Relaxed point defects in LaMoN3 (Pna21)

Each is one defect in a periodic cell, named by the atoms that it adds and removes. Nearby atoms may have rearranged, and its site needn't be the most stable one. Unless it was free, the lattice is the bulk crystal's, which may come from another functional.

One N vacancy (La16Mo16N47), relaxed in r2SCAN:
79
Lattice="0 11.2561 0 5.6811 -5.6281 8.2058 22.7244 -11.2561 16.4116" pbc="T T T"
La 2.812 8.55 2.149
N 2.663 5.638 2.196
La 2.944 2.911 2.346
N 4.578 -1.234 3.938
N 4.551 4.358 3.988
N 4.244 7.245 4.109
N 4.216 1.534 4.253
Mo 5.555 -2.765 4.361
Mo 5.564 2.834 4.369
N 5.702 -2.561 6.243
La 5.435 0.052 6.227
N 5.737 2.994 6.182
La 8.496 -2.821 6.325
La 5.667 5.589 6.351
La 8.365 2.67 6.457
N 7.115 -4.373 7.855
N 9.931 -4.305 7.918
N 7.058 0.689 7.944
N 7.182 3.966 8.309
Mo 8.563 -5.531 8.392
Mo 11.382 -2.834 8.397
N 9.499 -1.644 8.358
N 9.959 1.37 8.412
Mo 11.441 2.897 8.508
N 9.968 4.179 8.488
Mo 8.69 0.059 8.59
N 13.903 -5.566 10.184
N 8.492 -5.381 10.216
N 11.332 -3.064 10.184
N 11.692 2.742 10.288
La 11.288 -5.604 10.408
La 14.157 -2.797 10.37
La 14.287 2.879 10.527
La 11.467 0.056 10.564
N 15.891 -6.923 11.885
N 15.636 -4.09 11.885
N 12.973 -1.544 12.036
N 15.842 -1.268 11.963
N 13.134 -7.226 12.411
Mo 16.867 -8.397 12.516
Mo 14.115 -5.643 12.51
N 12.781 -4.328 12.513
Mo 16.827 -2.783 12.478
Mo 14.071 -0.098 12.546
N 15.524 1.575 12.501
N 12.719 1.207 12.576
N 14.639 -5.653 14.229
N 16.995 -8.074 14.311
N 16.633 -2.785 14.26
N 14.326 -0.431 14.295
La 19.66 -8.444 14.445
La 16.908 -0.08 14.545
La 17.052 -5.553 14.62
La 19.853 -2.752 14.629
N 18.459 -4.156 16.09
N 18.423 -9.792 16.156
N 21.288 -4.193 16.169
N 18.404 -1.373 16.202
Mo 22.496 -8.485 16.5
Mo 19.733 -11.23 16.61
N 21.309 -9.836 16.634
N 21.323 -7.006 16.594
N 18.308 -6.924 16.562
Mo 19.796 -5.512 16.63
Mo 22.597 -2.737 16.671
N 21.32 -1.416 16.734
N 23.284 -8.307 18.162
La 22.718 -5.654 18.439
N 19.832 -5.316 18.415
N 22.843 -3.192 18.429
La 22.795 -11.125 18.545
N 24.422 -12.842 20.346
Mo 25.366 -11.262 20.726
N 24.038 -9.993 20.687
N 24.376 -7.206 20.76
Mo 25.376 -5.646 20.81
N 24.08 -4.348 20.882
N 25.594 -11.544 22.513
N 25.922 -5.655 22.601
